Relaxed structures: Fm-3m NiO(100) on I-4 InPS4(100)

3 cells of NiO(100) on 1 of InPS4(100), with [01-1] along [010]; the film is strained by +2.8% and −3.8% in the plane and +0.4% along its normal. The learned potential PET-MAD placed the film on the substrate, for up to three pairs of terminations. DFT then relaxed up to 6 Å on each side of the interface, with the rest of the substrate held and the rest of the film rigid, and the same atoms of each slab alone.

The interface (7 In, 54 Ni, 54 O, 7 P and 28 S atoms), relaxed in r2SCAN+rVV10:
150
Lattice="5.6373 0 0 0 9.0581 0 0 0 53.76" pbc="T T F"
S 3.793 7.943 7.313
S 1.341 5.667 7.467
P 2.586 6.724 8.47
In 5.181 8.206 9.315
S 4.073 5.721 9.626
S 1.815 7.907 10.024
S 1.068 3.353 10.128
S 4.233 1.205 10.387
P 5.627 2.244 11.468
In 2.818 4.534 11.47
S 1.331 1.145 12.543
S 4.546 3.345 12.823
S 3.909 7.874 12.945
S 1.47 5.713 13.203
In 0 0 14.293
P 2.819 6.794 14.293
S 4.167 5.713 15.384
S 1.728 7.874 15.642
S 1.091 3.345 15.763
S 4.289 1.184 16.021
P 0 2.265 17.112
In 2.819 4.529 17.112
S 1.349 1.184 18.203
S 4.546 3.345 18.46
S 3.909 7.874 18.582
S 1.47 5.713 18.84
In 0 0 19.93
P 2.819 6.794 19.93
S 4.167 5.713 21.021
S 1.736 7.893 21.281
S 1.083 3.431 21.461
S 4.322 1.165 21.694
P 0.023 2.27 22.786
In 2.841 4.577 22.828
S 1.435 1.219 23.837
S 4.562 3.332 24.157
S 3.869 7.827 24.27
S 1.569 5.705 24.708
In 0.501 8.239 24.952
P 3.073 6.702 25.875
S 4.308 5.628 26.912
S 1.856 7.994 26.978
O 2.773 1.01 29.65
O 5.588 1.006 29.628
O 2.759 4.02 29.648
O 5.589 4.023 29.631
Ni 4.169 5.545 29.57
Ni 1.367 8.551 29.641
Ni 1.365 2.518 29.653
Ni 4.181 2.521 29.652
Ni 1.359 5.535 29.66
O 2.771 7.046 29.681
O 5.592 7.055 29.668
Ni 4.186 8.558 29.666
Ni 2.755 1.008 31.699
Ni 5.576 1.007 31.694
O 1.342 2.516 31.708
O 4.165 2.515 31.707
Ni 2.758 4.029 31.691
Ni 5.571 4.029 31.689
O 1.345 5.534 31.712
O 4.167 5.532 31.688
Ni 2.761 7.041 31.705
Ni 5.573 7.043 31.698
O 1.345 8.559 31.705
O 4.164 8.559 31.716
O 2.749 1.007 33.789
O 5.569 1.007 33.787
Ni 1.34 2.517 33.783
Ni 4.159 2.516 33.783
O 2.751 4.026 33.787
O 5.568 4.026 33.785
Ni 1.34 5.534 33.785
Ni 4.16 5.534 33.778
O 2.75 7.045 33.787
O 5.568 7.044 33.788
Ni 1.34 8.555 33.783
Ni 4.16 8.556 33.787
Ni 2.742 1.006 35.863
Ni 5.561 1.006 35.863
O 1.333 2.516 35.863
O 4.152 2.516 35.863
Ni 2.742 4.026 35.863
Ni 5.561 4.026 35.863
O 1.333 5.535 35.863
O 4.152 5.535 35.863
Ni 2.742 7.045 35.863
Ni 5.561 7.045 35.863
O 1.333 8.555 35.863
O 4.152 8.555 35.863
O 2.737 1.006 37.945
O 5.556 1.006 37.945
Ni 1.328 2.516 37.945
Ni 4.147 2.516 37.945
O 2.737 4.026 37.945
O 5.556 4.026 37.945
Ni 1.328 5.535 37.945
Ni 4.147 5.535 37.945
O 2.737 7.045 37.945
O 5.556 7.045 37.945
Ni 1.328 8.555 37.945
Ni 4.147 8.555 37.945
Ni 2.732 1.006 40.027
Ni 5.551 1.006 40.027
O 1.323 2.516 40.027
O 4.142 2.516 40.027
Ni 2.732 4.026 40.027
Ni 5.551 4.026 40.027
O 1.323 5.535 40.027
O 4.142 5.535 40.027
Ni 2.732 7.045 40.027
Ni 5.551 7.045 40.027
O 1.323 8.555 40.027
O 4.142 8.555 40.027
O 2.731 1.006 42.121
O 5.55 1.006 42.122
Ni 1.322 2.516 42.139
Ni 4.141 2.516 42.139
O 2.731 4.026 42.121
O 5.55 4.026 42.122
Ni 1.322 5.535 42.139
Ni 4.141 5.535 42.139
O 2.731 7.045 42.121
O 5.55 7.045 42.122
Ni 1.322 8.555 42.139
Ni 4.141 8.555 42.139
Ni 2.729 1.006 44.244
Ni 5.548 1.006 44.244
O 1.319 2.516 44.226
O 4.139 2.516 44.225
Ni 2.729 4.026 44.244
Ni 5.548 4.026 44.244
O 1.319 5.535 44.226
O 4.139 5.535 44.225
Ni 2.729 7.045 44.244
Ni 5.548 7.045 44.244
O 1.319 8.555 44.226
O 4.139 8.555 44.225
Ni 1.32 2.516 46.345
Ni 4.138 2.516 46.344
Ni 1.32 5.535 46.345
Ni 4.138 5.535 46.344
Ni 1.32 8.555 46.345
Ni 4.138 8.555 46.344
O 2.729 1.006 46.357
O 5.547 1.006 46.358
O 2.729 4.026 46.357
O 5.547 4.026 46.358
O 2.729 7.045 46.357
O 5.547 7.045 46.358

The strained slab of Fm-3m NiO(100) alone (54 Ni and 54 O atoms), relaxed in r2SCAN+rVV10:
108
Lattice="5.6373 0 0 0 9.0581 0 0 0 30.24" pbc="T T F"
O 2.766 1.006 6.789
O 5.585 1.006 6.789
Ni 1.36 2.516 6.802
Ni 4.179 2.516 6.802
O 2.766 4.025 6.788
O 5.585 4.025 6.789
Ni 1.36 5.535 6.802
Ni 4.179 5.535 6.802
O 2.766 7.045 6.789
O 5.585 7.045 6.789
Ni 1.36 8.554 6.802
Ni 4.179 8.554 6.802
Ni 2.758 1.006 8.847
Ni 5.576 1.006 8.847
Ni 2.758 4.025 8.847
Ni 5.576 4.025 8.847
Ni 2.758 7.045 8.847
Ni 5.577 7.045 8.847
O 1.347 2.516 8.861
O 4.166 2.516 8.861
O 1.347 5.535 8.861
O 4.166 5.535 8.861
O 1.347 8.555 8.861
O 4.166 8.555 8.861
O 2.759 1.006 10.949
O 5.577 1.006 10.949
Ni 1.349 2.516 10.945
Ni 4.168 2.516 10.945
O 2.759 4.025 10.949
O 5.577 4.025 10.949
Ni 1.349 5.535 10.945
Ni 4.168 5.535 10.945
O 2.759 7.045 10.949
O 5.577 7.045 10.949
Ni 1.349 8.554 10.945
Ni 4.168 8.554 10.945
Ni 2.76 1.006 13.038
Ni 5.579 1.006 13.038
O 1.351 2.516 13.038
O 4.169 2.516 13.038
Ni 2.76 4.025 13.038
Ni 5.579 4.025 13.038
O 1.351 5.535 13.038
O 4.169 5.535 13.038
Ni 2.76 7.045 13.038
Ni 5.579 7.045 13.038
O 1.351 8.554 13.038
O 4.169 8.554 13.038
O 2.755 1.006 15.12
O 5.574 1.006 15.12
Ni 1.346 2.516 15.12
Ni 4.165 2.516 15.12
O 2.755 4.025 15.12
O 5.574 4.025 15.12
Ni 1.346 5.535 15.12
Ni 4.165 5.535 15.12
O 2.755 7.045 15.12
O 5.574 7.045 15.12
Ni 1.346 8.554 15.12
Ni 4.165 8.554 15.12
Ni 2.75 1.006 17.202
Ni 5.569 1.006 17.202
O 1.341 2.516 17.202
O 4.16 2.516 17.202
Ni 2.75 4.025 17.202
Ni 5.569 4.025 17.202
O 1.341 5.535 17.202
O 4.16 5.535 17.202
Ni 2.75 7.045 17.202
Ni 5.569 7.045 17.202
O 1.341 8.554 17.202
O 4.16 8.554 17.202
O 2.749 1.006 19.296
O 5.567 1.006 19.297
Ni 1.34 2.516 19.314
Ni 4.159 2.516 19.314
O 2.749 4.025 19.296
O 5.567 4.025 19.297
Ni 1.34 5.535 19.314
Ni 4.159 5.535 19.314
O 2.749 7.045 19.296
O 5.567 7.045 19.297
Ni 1.34 8.554 19.314
Ni 4.159 8.554 19.314
Ni 2.747 1.006 21.419
Ni 5.566 1.006 21.419
O 1.337 2.515 21.401
O 4.157 2.515 21.4
Ni 2.747 4.025 21.419
Ni 5.566 4.025 21.419
O 1.337 5.535 21.401
O 4.157 5.535 21.4
Ni 2.747 7.045 21.419
Ni 5.566 7.045 21.419
O 1.337 8.554 21.401
O 4.157 8.554 21.4
O 2.747 1.006 23.532
O 5.565 1.006 23.533
Ni 1.337 2.515 23.52
Ni 4.156 2.515 23.519
O 2.747 4.025 23.532
O 5.565 4.025 23.533
Ni 1.337 5.535 23.52
Ni 4.156 5.535 23.519
O 2.747 7.045 23.532
O 5.565 7.045 23.533
Ni 1.337 8.554 23.52
Ni 4.156 8.554 23.519
